Relaxed crystal structures

ScNbO4 (C2/c), relaxed in r2SCAN:
{"group": "C2/c", "cell": {"a": 6.854, "b": 10.559, "c": 4.953, "beta": 132.74}, "sites": [["Sc", "4e", 0, 0.1284, 0.25], ["Nb", "4e", 0, 0.6121, 0.25], ["O", "8f", 0.1819, 0.2867, 0.6747], ["O", "8f", 0.2537, 0.4667, 0.2242]]}
